Relaxed structures: Ba0.5Sr0.5TiO3/NaTaO3 on K0.5Ag0.5TaO3(001)

Each layer is strained to the substrate's lattice, and an alloy is one ordered cell. In a superlattice, the layers' middles were held while the interfaces relaxed.

A superlattice of the two layers (Ba5Na13O72Sr6Ta13Ti11), relaxed in r2SCAN:
120
Lattice="5.598 0 0 0 5.598 0 0 0 46.8194" pbc="T T T"
O 4.278 1.435 0.153
O 4.241 4.198 0.151
Ba 2.781 0.011 1.988
O 2.702 2.789 1.967
Sr 5.577 2.833 2.015
O 0.074 5.579 1.998
Ti 5.595 0.086 3.922
O 4.219 1.39 3.921
O 4.197 4.134 3.92
O 1.367 1.393 3.985
Ti 2.778 2.873 3.977
O 1.38 4.135 3.986
Ba 2.798 0.014 5.926
O 2.816 2.791 5.92
Sr 5.589 2.828 5.935
O 5.581 5.578 5.926
Ti 0 0 7.887
O 1.378 1.421 7.887
O 4.22 1.421 7.887
Ti 2.799 2.799 7.887
O 1.378 4.177 7.887
O 4.22 4.177 7.887
O 0 0 9.859
Ba 2.799 0 9.859
Sr 0 2.799 9.859
O 2.799 2.799 9.859
Ti 0 0 11.831
O 1.378 1.421 11.831
O 4.22 1.421 11.83
Ti 2.799 2.799 11.831
O 1.378 4.177 11.831
O 4.22 4.177 11.83
O 0 0 13.802
Ba 2.799 0 13.802
Sr 0 2.799 13.802
O 2.799 2.799 13.802
O 1.384 4.178 15.749
Ti 0.002 0 15.774
O 1.383 1.42 15.76
O 4.227 1.422 15.793
Ti 2.789 2.802 15.772
O 4.227 4.174 15.784
Sr 0.038 2.802 17.719
O 2.72 2.814 17.74
O 0.037 5.579 17.744
Ba 2.824 0.001 17.758
O 4.213 1.46 19.614
Ti 0.106 0.007 19.713
Ti 2.928 2.795 19.696
O 4.184 4.172 19.673
O 1.355 1.404 19.764
O 1.343 4.2 19.805
Sr 0.04 2.803 21.524
Na 2.894 5.569 21.461
O 5.364 0.058 21.673
O 2.953 2.73 21.683
O 1.551 4.371 23.359
O 1.19 1.605 23.486
Ta 2.821 2.731 23.619
Ta 0.053 5.548 23.598
O 4.025 1.248 23.848
O 4.373 4.026 23.755
O 0.33 0.026 25.556
Na 0.006 2.624 25.575
O 2.465 2.94 25.557
Na 2.848 5.415 25.565
O 4.058 1.272 27.214
O 4.337 4.069 27.253
Ta 2.808 2.708 27.483
Ta 0.021 5.502 27.493
O 1.268 1.538 27.712
O 1.526 4.335 27.768
Na 2.784 0.008 29.44
O 5.213 0.003 29.423
Na 0.029 2.797 29.428
O 3.177 2.77 29.42
O 1.329 1.469 31.081
O 1.47 4.268 31.081
Ta 0 0 31.355
Ta 2.799 2.799 31.355
O 4.128 1.33 31.628
O 4.269 4.129 31.628
O 0.39 0.029 33.288
Na 5.558 2.745 33.288
O 2.409 2.828 33.288
Na 2.839 5.544 33.288
O 4.128 1.33 34.947
O 4.269 4.129 34.947
Ta 0 0 35.221
Ta 2.799 2.799 35.221
O 1.329 1.469 35.494
O 1.47 4.268 35.494
Na 2.759 0.054 37.154
O 3.189 2.77 37.154
Na 0.04 2.853 37.154
O 5.208 5.569 37.154
O 1.276 1.533 38.81
O 1.521 4.332 38.814
Ta 2.79 2.709 39.074
Ta 0.006 5.508 39.089
O 4.061 1.28 39.352
O 4.33 4.078 39.354
O 0.368 0.099 41.011
Na 5.552 2.597 41.02
O 2.419 2.891 41.003
Na 2.834 5.399 41.017
O 4.043 1.269 42.698
O 4.344 4.07 42.689
Ta 2.768 2.695 42.914
Ta 0.012 5.49 42.951
O 1.247 1.564 43.183
O 1.551 4.36 43.17
O 5.311 0.005 44.884
Na 5.551 2.712 44.946
O 3.118 2.82 44.857
Na 2.77 5.544 44.902
O 1.448 1.377 46.701
O 1.412 4.185 46.719
Ta 2.765 2.791 46.761
Ti 5.511 5.587 46.755
